Relaxed surfaces of Hf5Zr7N16 (Amm2)

Miller indices refer to the conventional cell with roughly a = 20.9 Å, b = 3.1 Å, c = 10.4 Å. A slab's termination, or an adsorbate's site, needn't be the most stable one. Unless it was free, the lattice is the bulk crystal's, which may come from another functional.

A (100) slab (10 Hf, 32 N and 14 Zr atoms), relaxed in r2SCAN:
56
Lattice="3.1128 0 0 0 10.4051 0 0 0 35.9083" pbc="T T F"
N 1.556 10.258 7.443
Zr 0 1.034 7.938
N 1.556 2.598 8.707
N 0 7.591 8.976
Zr 1.556 8.878 9.081
Zr 0 3.814 9.585
N 0 0.147 9.892
N 1.556 5.151 10.337
Zr 0 6.673 10.83
Zr 1.556 1.24 10.931
N 0 2.774 11.352
N 1.556 8.12 11.429
N 1.556 0.26 12.731
Zr 1.556 4.08 12.706
N 0 5.487 12.808
Zr 0 9.131 12.819
N 0 2.803 14.091
N 1.556 7.98 14.127
Hf 1.556 1.389 14.575
Hf 0 6.538 14.644
N 0 10.376 15.301
N 1.556 5.205 15.427
Hf 0 3.807 16.136
Hf 1.556 9.044 16.105
N 1.556 2.363 16.609
N 0 7.597 16.628
Hf 1.556 6.394 17.925
N 1.556 10.134 17.945
Hf 0 1.191 17.984
N 0 4.932 17.963
N 1.556 2.394 19.28
N 0 7.566 19.299
Hf 0 3.841 19.804
Hf 1.556 9.01 19.773
N 0 0.002 20.482
N 1.556 5.174 20.607
Hf 1.556 1.336 21.264
Hf 0 6.591 21.333
N 0 2.778 21.781
N 1.556 8.006 21.817
N 1.556 0.285 23.1
Zr 1.556 3.928 23.089
N 0 5.463 23.177
Zr 0 9.283 23.202
N 0 2.918 24.479
N 1.556 7.977 24.556
Zr 0 6.443 24.977
Zr 1.556 1.47 25.078
N 0 10.354 25.571
N 1.556 5.35 26.017
Zr 1.556 9.017 26.323
Zr 0 3.676 26.827
N 1.556 2.389 26.932
N 0 7.801 27.201
Zr 1.556 6.237 27.97
N 0 5.056 28.465

A (100) slab (5 Hf, 16 N and 7 Zr atoms), relaxed in r2SCAN with the first 14 atoms held:
28
Lattice="3.1128 0 0 1.5564 5.2026 0 0 0 34.5571" pbc="T T F"
N 1.556 0.272 12.767
Zr 1.556 4.005 12.765
N 3.113 2.798 14.113
Hf 1.556 1.363 14.608
N 1.556 5.193 15.36
Hf 3.113 3.827 16.119
N 1.556 2.382 16.619
Hf 3.113 1.197 17.954
N 3.113 4.938 17.954
N 1.556 2.382 19.289
Hf 3.113 3.827 19.789
N 1.556 5.193 20.549
Hf 1.556 1.363 21.3
N 3.113 2.798 21.796
N 3.113 4.95 7.545
Zr 3.113 0.976 7.99
N 1.556 2.393 8.815
Zr 3.113 3.825 9.316
N 3.113 0.098 9.995
Zr 1.556 1.393 10.974
N 3.113 2.893 11.394
N 1.556 0.268 23.103
Zr 1.556 4.005 23.185
N 3.113 2.803 24.476
Zr 1.556 1.287 25.057
N 1.556 5.105 25.609
Zr 3.113 3.664 26.403
N 1.556 2.443 26.872
